Relaxed structures from a DFT study of these cases:
- Hf on Ti's site in TiSi2 (Fddd)
- Hf on Si's site in TiSi2 (Fddd)

They can include metastable forms and reference structures, such as a clean host or a free molecule. Learned potentials proposed many of the starting structures, and made any amorphous part.

A periodic cell (HfSi128Ti63), relaxed in r2SCAN:
192
Lattice="9.5576 8.2293 8.5228 -9.5576 -8.2293 8.5228 9.5576 -8.2293 -8.5228" pbc="T T T"
Si 8.362 -8.952 -6.391
Ti 8.359 -6.182 -6.392
Si 7.168 -9.569 -4.262
Ti 4.777 -8.232 -4.259
Si 7.167 -6.898 -4.258
Si 9.55 -5.46 -4.261
Ti 7.156 -4.125 -4.253
Si 3.587 -13.064 -2.138
Ti 3.592 -10.283 -2.146
Si 5.978 -8.949 -2.131
Si 3.583 -7.507 -2.128
Si 8.363 -7.511 -2.13
Ti 5.972 -6.172 -2.129
Ti 10.751 -6.173 -2.13
Si 3.582 -4.836 -2.129
Si 8.36 -4.835 -2.124
Si 13.14 -4.837 -2.133
Si 5.969 -3.393 -2.125
Si 10.755 -3.395 -2.12
Ti 3.582 -2.057 -2.129
Ti 8.355 -2.054 -2.116
Ti 13.15 -2.061 -2.116
Si 0.003 -15.122 0
Si 2.397 -13.689 -0.001
Ti 0 -12.341 0.001
Si 2.424 -11.037 -0.048
Si 4.787 -9.572 -0.004
Ti 2.389 -8.232 0.001
Ti 7.171 -8.23 0
Si 4.78 -6.896 0.003
Si 9.557 -6.893 0.001
Si 2.387 -5.452 0
Si 7.167 -5.454 0.003
Si 11.946 -5.451 -0.001
Ti 4.777 -4.117 0.003
Ti 9.556 -4.116 0.004
Ti 14.335 -4.112 -0.002
Si 2.389 -2.778 0
Si 7.165 -2.781 0.006
Si 11.946 -2.776 0.005
Si 0 -1.337 0
Si 4.779 -1.34 0
Si 9.559 -1.339 0.005
Si 14.339 -1.334 0.006
Ti 2.391 -0.005 -0.001
Ti 7.17 -0.002 -0.002
Ti 11.948 0.001 0.004
Ti 16.728 0.003 0.003
Si 1.195 -13.117 2.131
Si -1.237 -11.644 2.13
Si 3.626 -11.644 2.131
Hf 1.195 -10.287 2.131
Ti 5.986 -10.287 2.131
Si -1.237 -8.929 2.131
Si 3.626 -8.929 2.13
Si 8.366 -8.949 2.131
Si 1.195 -7.457 2.131
Si 5.982 -7.504 2.132
Ti -1.199 -6.162 2.13
Ti 3.588 -6.162 2.131
Ti 8.365 -6.171 2.132
Si 1.195 -4.823 2.131
Si 5.976 -4.833 2.134
Si 10.752 -4.836 2.131
Si -1.196 -3.392 2.13
Si 3.585 -3.392 2.132
Si 8.362 -3.394 2.132
Si 13.143 -3.394 2.13
Ti 1.195 -2.057 2.131
Ti 5.973 -2.057 2.131
Ti 10.752 -2.057 2.131
Ti 15.532 -2.057 2.131
Si 3.585 -0.723 2.13
Si 8.362 -0.721 2.13
Si 13.143 -0.721 2.132
Si 1.195 0.708 2.131
Si 5.976 0.718 2.128
Si 10.752 0.721 2.131
Si 15.529 0.718 2.134
Ti 3.588 2.047 2.13
Ti 8.365 2.056 2.13
Ti 13.139 2.056 2.132
Ti 2.389 -12.341 4.26
Si -4.783 -11.009 4.264
Si -0.034 -11.037 4.31
Si 4.787 -11.001 4.266
Si -2.398 -9.572 4.266
Si 7.172 -9.564 4.264
Si 2.424 -9.537 4.31
Ti 0 -8.232 4.26
Ti 4.791 -8.219 4.27
Si -2.391 -6.896 4.258
Si 2.397 -6.884 4.262
Si 7.173 -6.89 4.264
Si -4.777 -5.454 4.259
Si 0.003 -5.452 4.261
Si 9.559 -5.451 4.262
Si 4.78 -5.446 4.265
Ti -2.388 -4.117 4.259
Ti 2.391 -4.11 4.263
Ti 7.17 -4.112 4.264
Ti 11.948 -4.116 4.257
Si 0 -2.778 4.261
Si 4.779 -2.775 4.261
Si 9.559 -2.776 4.256
Si 14.339 -2.781 4.256
Si 2.389 -1.337 4.261
Si 7.165 -1.334 4.256
Si 11.946 -1.339 4.256
Ti -0.001 -0.005 4.263
Ti 4.777 0.003 4.259
Ti 9.556 0.001 4.257
Si 2.387 1.337 4.261
Si 7.167 1.339 4.259
Si 11.946 1.336 4.262
Si 4.78 2.781 4.258
Si 9.557 2.778 4.261
Si 14.331 2.775 4.264
Ti 7.171 4.116 4.261
Ti 11.946 4.113 4.262
Si 5.978 -8.951 6.397
Si -3.588 -8.949 6.392
Si 1.192 -8.949 6.402
Si -5.974 -7.511 6.391
Si -1.193 -7.507 6.39
Si 3.587 -7.509 6.399
Si 8.365 -7.508 6.394
Ti -3.583 -6.172 6.391
Ti 1.196 -6.171 6.393
Ti 5.975 -6.172 6.394
Ti 10.754 -6.173 6.392
Si -1.192 -4.836 6.39
Si 3.584 -4.833 6.393
Si 8.364 -4.837 6.394
Si -3.58 -3.393 6.387
Si 1.194 -3.394 6.392
Si 5.969 -3.395 6.392
Si 10.749 -3.395 6.382
Ti -1.193 -2.057 6.391
Ti 3.582 -2.058 6.391
Ti 8.355 -2.061 6.377
Si 1.195 -0.72 6.392
Si 5.969 -0.722 6.387
Si 10.755 -0.72 6.382
Si 3.582 0.721 6.39
Si 8.36 0.721 6.385
Ti 5.972 2.057 6.391
Ti 10.751 2.058 6.392
Si 8.363 3.396 6.391
Si 5.978 4.834 6.392
Si 10.753 4.835 6.392
Ti 8.365 6.171 6.393
Si -4.777 -6.898 8.52
Si 0.001 -6.893 8.522
Si 4.78 -6.89 8.526
Si -2.384 -5.454 8.52
Si 2.39 -5.451 8.523
Si 7.167 -5.448 8.526
Ti -4.767 -4.125 8.515
Ti 0.001 -4.116 8.522
Ti 4.776 -4.114 8.523
Si -2.385 -2.78 8.52
Si 2.389 -2.777 8.523
Si 7.16 -2.771 8.519
Si 0.001 -1.338 8.523
Si 4.775 -1.335 8.52
Si 9.523 -1.307 8.474
Ti 2.388 0.001 8.522
Ti 7.156 0.01 8.515
Si 4.774 1.339 8.52
Si 9.55 1.345 8.522
Si 7.167 2.783 8.52
Ti 9.556 4.119 8.521
Si 7.168 5.455 8.523
Si -3.575 -4.84 10.652
Si 1.195 -4.835 10.654
Si 5.965 -4.84 10.655
Si -1.191 -3.394 10.653
Si 3.581 -3.394 10.654
Ti 1.195 -2.057 10.654
Ti 5.961 -2.057 10.654
Si 3.581 -0.72 10.653
Si 1.195 0.721 10.654
Si 5.965 0.726 10.652
Ti 3.582 2.059 10.653
Si 5.971 3.397 10.651
Si 0.001 -2.777 12.784
Si 2.389 -1.338 12.784
Ti 0.001 0.001 12.785
Ti 4.776 -0.001 12.784
Si 2.39 1.336 12.784
Si 1.194 -0.72 14.915

A periodic cell (HfSi127Ti64), relaxed in r2SCAN:
192
Lattice="9.5576 8.2293 8.5228 -9.5576 -8.2293 8.5228 9.5576 -8.2293 -8.5228" pbc="T T T"
Si 8.357 -8.96 -6.336
Si 4.774 -11.01 -4.258
Si 9.582 -5.528 -4.279
Ti 7.173 -4.128 -4.268
Si 7.144 -9.577 -4.237
Si 7.148 -6.906 -4.239
Ti 11.954 -4.113 -4.25
Ti 9.496 -8.259 -4.131
Si 3.591 -13.062 -2.131
Ti 3.579 -10.29 -2.126
Si 5.957 -8.943 -2.114
Si 3.576 -7.51 -2.127
Si 8.338 -7.487 -2.078
Ti 5.96 -6.164 -2.12
Ti 10.745 -6.157 -2.086
Si 3.578 -4.835 -2.136
Si 8.356 -4.833 -2.13
Si 13.151 -4.825 -2.109
Si 5.978 -3.394 -2.136
Si 10.753 -3.389 -2.129
Ti 8.368 -2.061 -2.136
Ti 13.144 -2.054 -2.127
Si 2.365 -13.758 0.018
Si 2.39 -11.016 0
Si 0 -9.568 0
Si 4.771 -9.575 0.009
Ti 2.386 -8.233 0.001
Ti 7.156 -8.236 0.019
Si 0.002 -6.892 0.001
Si 4.773 -6.902 0.003
Si 9.556 -6.895 0.022
Si 2.391 -5.458 -0.002
Si 7.17 -5.456 0.002
Si 11.954 -5.447 0.015
Ti 0.006 -4.096 0.01
Ti 4.786 -4.128 -0.011
Ti 9.559 -4.118 0
Si 2.41 -2.806 -0.025
Si 7.173 -2.781 -0.003
Si 11.951 -2.774 0.001
Si 0.049 -1.275 0.036
Si 4.803 -1.347 -0.024
Si 9.562 -1.34 -0.003
Si 14.337 -1.333 0.005
Ti 11.948 0 -0.001
Ti 16.724 -0.004 0.004
Ti -1.268 -14.368 2.113
Si 1.195 -12.998 2.131
Si -1.201 -11.615 2.126
Si 3.59 -11.615 2.136
Ti 1.195 -10.3 2.131
Ti 5.975 -10.285 2.138
Si -1.192 -8.947 2.128
Si 3.581 -8.947 2.134
Si 8.36 -8.949 2.136
Si 1.195 -7.52 2.131
Si 5.966 -7.509 2.136
Ti -1.191 -6.176 2.134
Ti 3.581 -6.176 2.127
Ti 8.358 -6.172 2.133
Si 1.195 -4.871 2.131
Si 5.972 -4.837 2.124
Si 10.752 -4.829 2.131
Si -1.212 -3.392 2.142
Si 3.602 -3.392 2.12
Si 8.365 -3.396 2.127
Si 13.139 -3.396 2.134
Ti 1.195 -2.175 2.131
Ti 5.968 -2.051 2.126
Ti 10.752 -2.058 2.131
Ti 15.537 -2.051 2.136
Si 3.59 -0.731 2.075
Si 8.368 -0.722 2.128
Si 13.136 -0.722 2.134
Hf 1.195 0.689 2.131
Si 5.981 0.716 2.121
Si 10.752 0.72 2.131
Si 15.523 0.716 2.14
Ti 8.368 2.058 2.132
Ti 13.137 2.058 2.13
Ti 9.552 -8.224 4.245
Si 7.155 -6.883 4.249
Si 9.55 -5.447 4.247
Si 2.34 -1.275 4.226
Si -0.001 -11.016 4.261
Si 4.784 -11.003 4.268
Si -2.382 -9.575 4.253
Si 2.389 -9.568 4.262
Si 7.172 -9.565 4.271
Ti 0.003 -8.233 4.261
Ti 4.776 -8.229 4.265
Si -2.383 -6.902 4.259
Si 2.387 -6.892 4.26
Si -0.002 -5.458 4.263
Si 4.772 -5.445 4.253
Ti -2.397 -4.128 4.273
Ti 2.383 -4.096 4.252
Ti 7.161 -4.108 4.251
Ti 11.945 -4.118 4.262
Si -0.021 -2.806 4.286
Si 4.779 -2.783 4.255
Si 9.553 -2.774 4.26
Si 7.167 -1.333 4.256
Si 11.942 -1.34 4.264
Ti 4.78 -0.004 4.257
Ti 9.556 0 4.262
Ti 14.322 -0.004 4.269
Si 7.17 1.34 4.264
Si 11.944 1.337 4.262
Si 4.795 2.783 4.297
Si 9.557 2.782 4.263
Si 14.331 2.777 4.259
Ti 7.176 4.119 4.272
Si 2.459 1.388 4.374
Si -5.949 -7.487 6.339
Ti 10.76 -6.157 6.347
Ti -5.969 -10.279 6.375
Si 1.196 -8.951 6.392
Si -3.567 -8.943 6.375
Si 5.971 -8.947 6.397
Si -1.187 -7.51 6.388
Si 3.581 -7.504 6.393
Si 8.346 -7.516 6.367
Ti -3.57 -6.164 6.382
Ti 1.196 -6.172 6.393
Ti 5.964 -6.168 6.378
Si -1.189 -4.835 6.397
Si 3.575 -4.831 6.383
Si 8.354 -4.825 6.371
Si -3.589 -3.394 6.398
Si 1.195 -3.39 6.395
Si 5.967 -3.39 6.381
Si 10.752 -3.389 6.39
Ti 8.36 -2.054 6.388
Ti -1.199 -2.049 6.409
Ti 3.576 -2.044 6.373
Si 1.208 -0.715 6.434
Si 5.976 -0.718 6.387
Si 10.751 -0.722 6.393
Si 3.601 0.713 6.417
Si 8.366 0.725 6.392
Ti 5.983 2.061 6.407
Ti 10.751 2.057 6.391
Si 8.372 3.398 6.401
Si 5.98 4.839 6.403
Si 10.752 4.839 6.389
Ti 8.371 6.185 6.411
Ti -7.107 -8.259 8.393
Si 9.488 -6.841 8.41
Ti -2.375 -8.233 8.516
Si -4.758 -6.906 8.5
Si 0.003 -6.892 8.522
Si 4.777 -6.889 8.52
Si -2.384 -5.452 8.526
Si 2.39 -5.448 8.521
Si 7.152 -5.446 8.487
Ti -4.783 -4.128 8.529
Ti 0.002 -4.112 8.527
Ti 4.771 -4.11 8.512
Ti 9.55 -4.113 8.511
Si -2.392 -2.784 8.534
Si 2.39 -2.771 8.52
Si 7.163 -2.774 8.516
Si -0.004 -1.336 8.538
Si 4.775 -1.335 8.513
Ti 2.395 0.006 8.539
Ti 7.171 0 8.519
Si 4.792 1.347 8.536
Si 7.175 2.784 8.531
Ti 4.786 4.122 8.533
Si 7.168 5.446 8.529
Si 5.965 -4.84 10.642
Si 3.581 -3.394 10.646
Ti 5.972 -2.056 10.646
Si 3.587 -0.72 10.648
Si 5.981 0.72 10.648
Ti -5.9 -6.138 10.671
Si -3.575 -4.84 10.665
Si 1.195 -4.838 10.654
Si -1.191 -3.394 10.661
Ti 1.195 -2.06 10.654
Si 1.195 0.715 10.654
Ti 3.589 2.058 10.652
Si 5.975 3.393 10.661
Ti 2.388 -4.112 12.78
Si -0.001 -2.771 12.788
Si 4.782 -2.784 12.773
Si 2.393 -1.336 12.769
Ti 4.791 -0.007 12.765
Si 2.391 1.335 12.762
Si 4.777 2.774 12.782
Si 1.181 -0.715 14.873
